Relaxed crystal structures

YPtBi (F-43m), relaxed in rev-vdW-DF2:
{"group": "F-43m", "cell": {"a": 6.706}, "sites": [["Y", "4a", 0, 0, 0], ["Pt", "4c", 0.25, 0.25, 0.25], ["Bi", "4b", 0.5, 0.5, 0.5]]}

RuBi4I2 (I4/m), relaxed in rev-vdW-DF2:
{"group": "I4/m", "cell": {"a": 11.906, "c": 6.787}, "sites": [["Ru", "4e", 0, 0, 0.2101], ["Bi", "8h", 0.0933, 0.1779, 0], ["Bi", "8h", 0.3315, 0.4358, 0], ["I", "8h", 0.357, 0.1064, 0]]}

BiTeF (R-3m), relaxed in rev-vdW-DF2:
{"group": "R-3m", "cell": {"a": 4.207, "c": 31.214}, "sites": [["Bi", "6c", 0, 0, 0.3922], ["Te", "6c", 0, 0, 0.1167], ["F", "6c", 0, 0, 0.3051]]}

Bi4PdSe6 (R-3m), relaxed in rev-vdW-DF2:
{"group": "R-3m", "cell": {"a": 4.204, "c": 58.068}, "sites": [["Pd", "3a", 0, 0, 0], ["Bi", "6c", 0, 0, 0.0519], ["Bi", "6c", 0, 0, 0.4513], ["Se", "6c", 0, 0, 0.3558], ["Se", "6c", 0, 0, 0.2488], ["Se", "6c", 0, 0, 0.1447]]}

PbBi2PdSe4 (R-3m), relaxed in rev-vdW-DF2:
{"group": "R-3m", "cell": {"a": 4.27, "c": 39.926}, "sites": [["Pd", "3a", 0, 0, 0], ["Pb", "3b", 0, 0, 0.5], ["Bi", "6c", 0, 0, 0.0738], ["Se", "6c", 0, 0, 0.3658], ["Se", "6c", 0, 0, 0.2125]]}

BiPoI (P-3m1), relaxed in rev-vdW-DF2:
{"group": "P-3m1", "cell": {"a": 4.457, "c": 13.851}, "sites": [["Bi", "2c", 0, 0, 0.2359], ["Po", "2d", "1/3", "2/3", 0.1056], ["I", "2d", "2/3", "1/3", 0.3832]]}

BiPoF (R-3m), relaxed in vdW-DF-cx:
{"group": "R-3m", "cell": {"a": 4.238, "c": 31.192}, "sites": [["Bi", "6c", 0, 0, 0.3912], ["Po", "6c", 0, 0, 0.118], ["F", "6c", 0, 0, 0.3056]]}

BiTeAt (P-3m1), relaxed in rev-vdW-DF2:
{"group": "P-3m1", "cell": {"a": 4.428, "c": 13.954}, "sites": [["Bi", "2c", 0, 0, 0.2249], ["Te", "2d", "1/3", "2/3", 0.1025], ["At", "2d", "2/3", "1/3", 0.3804]]}

Bi2IBr (C2/m), relaxed in rev-vdW-DF2:
{"group": "C2/m", "cell": {"a": 13.946, "b": 4.324, "c": 10.656, "beta": 107.49}, "sites": [["Bi", "4i", 0.1711, 0, 0.4857], ["Bi", "4i", 0.1919, 0, 0.7816], ["I", "4i", 0.1402, 0, 0.1199], ["Br", "4i", 0.4586, 0, 0.2816]]}

BiTeI (P-3m1), relaxed in vdW-DF-cx:
{"group": "P-3m1", "cell": {"a": 4.351, "c": 13.682}, "sites": [["Bi", "2c", 0, 0, 0.2299], ["Te", "2d", "1/3", "2/3", 0.1035], ["I", "2d", "2/3", "1/3", 0.381]]}
